Relaxed surfaces of CrCo3Sm2Si4 (P-4m2)

Miller indices refer to the conventional cell with roughly a = 3.9 Å, c = 10.2 Å. A slab's termination, or an adsorbate's site, needn't be the most stable one. Unless it was free, the lattice is the bulk crystal's, which may come from another functional.

A (001) slab (6 Co, 2 Cr, 8 Si and 4 Sm atoms, net moment 5.6 μB), relaxed in r2SCAN with the first 10 atoms held:
20
Lattice="3.9387 0 0 0 3.9387 0 0 0 34.161" pbc="T T F"
Si 0 1.969 12.579
Cr 0 0 13.876
Co 1.969 1.969 13.876
Si 1.969 0 15.172
Sm 0 1.969 16.433
Si 1.969 0 17.728
Co 0 0 18.875
Co 1.969 1.969 18.875
Si 0 1.969 20.021
Sm 1.969 0 21.316
Si 1.969 0 7.892
Co 0 0 8.908
Co 1.969 1.969 8.923
Si 0 1.969 10.019
Sm 1.969 0 11.347
Si 0 1.969 22.559
Cr 0 0 23.868
Co 1.969 1.969 23.882
Si 1.969 0 25.212
Sm 0 1.969 26.192

A (001) slab (12 Co, 4 Cr, 16 Si and 8 Sm atoms, net moment 8.7 μB), relaxed in r2SCAN with the first 22 atoms held:
40
Lattice="5.5702 0 0 0 5.5702 0 0 0 35.4554" pbc="T T F"
Sm 1.393 1.393 12.845
Sm 4.178 4.178 12.845
Si 4.178 1.393 14.14
Si 1.393 4.178 14.14
Co 0 0 15.286
Co 2.785 0 15.286
Co 0 2.785 15.286
Co 2.785 2.785 15.286
Si 1.393 1.393 16.433
Si 4.178 4.178 16.433
Sm 4.178 1.393 17.728
Sm 1.393 4.178 17.728
Si 1.393 1.393 18.989
Si 4.178 4.178 18.989
Cr 0 0 20.285
Co 2.785 0 20.285
Co 0 2.785 20.285
Cr 2.785 2.785 20.285
Si 4.178 1.393 21.582
Si 1.393 4.178 21.582
Sm 1.393 1.393 22.843
Sm 4.178 4.178 22.843
Sm 4.178 1.393 8.046
Si 1.393 1.393 9.004
Si 4.178 4.178 9.004
Co 0.016 2.801 10.317
Cr 2.728 2.842 10.262
Cr 0.057 5.513 10.262
Co 2.769 5.554 10.317
Si 4.178 1.393 11.503
Si 1.393 4.178 11.645
Si 4.178 1.393 24.105
Si 1.393 4.178 24.176
Co 2.801 0.016 25.265
Co 5.552 0.018 25.274
Co 2.803 2.767 25.274
Co 5.554 2.769 25.265
Si 1.393 1.393 26.373
Si 4.178 4.178 26.373
Sm 1.393 4.178 27.374

A (103) slab (12 Co, 4 Cr, 16 Si and 8 Sm atoms, net moment 13.5 μB), relaxed in r2SCAN with the first 20 atoms held:
40
Lattice="3.9387 0 0 0 15.4782 0 0 0 24.3643" pbc="T T F"
Co 0 3.229 10.274
Co 1.969 10.968 10.274
Si 1.969 8.627 10.556
Si 0 0.985 10.671
Sm 0 6.309 10.866
Sm 1.969 14.123 10.954
Si 1.969 3.97 11.15
Si 0 11.806 11.264
Co 1.969 1.725 11.546
Cr 0 9.465 11.546
Co 0 0.222 12.818
Co 1.969 7.961 12.818
Si 1.969 5.62 13.1
Si 0 13.456 13.215
Sm 0 3.302 13.41
Sm 1.969 11.117 13.499
Si 1.969 0.963 13.694
Si 0 8.799 13.808
Cr 0 6.458 14.09
Co 1.969 14.197 14.09
Co 0 6.213 7.919
Si 1.969 11.597 8.02
Co 1.969 13.926 8.008
Si 0 4.044 8.22
Sm 0 9.403 8.383
Sm 1.969 1.786 8.5
Si 1.969 7.063 8.596
Si 0 14.964 8.618
Co 1.969 4.784 9.029
Cr 0 12.522 8.975
Co 1.969 4.944 15.377
Co 0 12.674 15.356
Si 1.969 2.544 15.619
Si 0 10.364 15.763
Sm 0 0.179 15.864
Sm 1.969 8.014 16.017
Si 1.969 13.415 16.177
Si 0 5.783 16.346
Co 1.969 11.219 16.399
Cr 0 3.427 16.677

A (104) slab (15 Co, 5 Cr, 20 Si and 10 Sm atoms, net moment 18.5 μB), relaxed in r2SCAN with the first 15 atoms held:
50
Lattice="3.9387 0 0 0 18.6593 0 0 0 26.0609" pbc="T T F"
Cr 0 5.357 11.951
Si 0 7.714 11.99
Sm 1.969 10.053 12
Si 0 12.409 12.038
Co 0 14.686 11.951
Si 1.969 15.301 12.919
Si 1.969 1.336 12.966
Co 1.969 3.694 13.006
Co 1.969 13.024 13.006
Sm 0 17.657 12.957
Cr 0 2.031 14.061
Si 0 4.389 14.101
Sm 1.969 6.727 14.11
Si 0 9.084 14.148
Co 0 11.361 14.061
Co 0 2.546 7.941
Si 0 0.367 8.015
Si 1.969 3.323 8.676
Sm 0 5.686 8.802
Si 1.969 7.91 8.78
Co 1.969 1 8.855
Co 1.969 10.229 9.053
Cr 0 8.715 9.826
Si 0 11.182 9.8
Si 0 15.759 9.948
Co 0 17.978 9.925
Sm 1.969 13.476 9.971
Si 1.969 4.657 10.839
Si 1.969 18.602 10.824
Sm 0 2.331 10.86
Co 1.969 16.346 10.914
Co 1.969 6.99 10.951
Si 1.969 11.992 15.034
Si 1.969 16.67 15.049
Co 1.969 0.353 15.117
Co 1.969 9.726 15.07
Sm 0 14.328 15.061
Sm 1.969 3.344 16.163
Si 0 5.696 16.247
Co 0 8.033 16.155
Cr 0 17.339 16.173
Si 0 1.075 16.259
Co 1.969 6.455 16.998
Si 1.969 8.667 17.045
Sm 0 10.924 17.074
Si 1.969 13.283 17.155
Co 1.969 15.712 17.254
Sm 1.969 18.579 18.173
Cr 0 14.054 18.292
Si 0 16.44 18.378
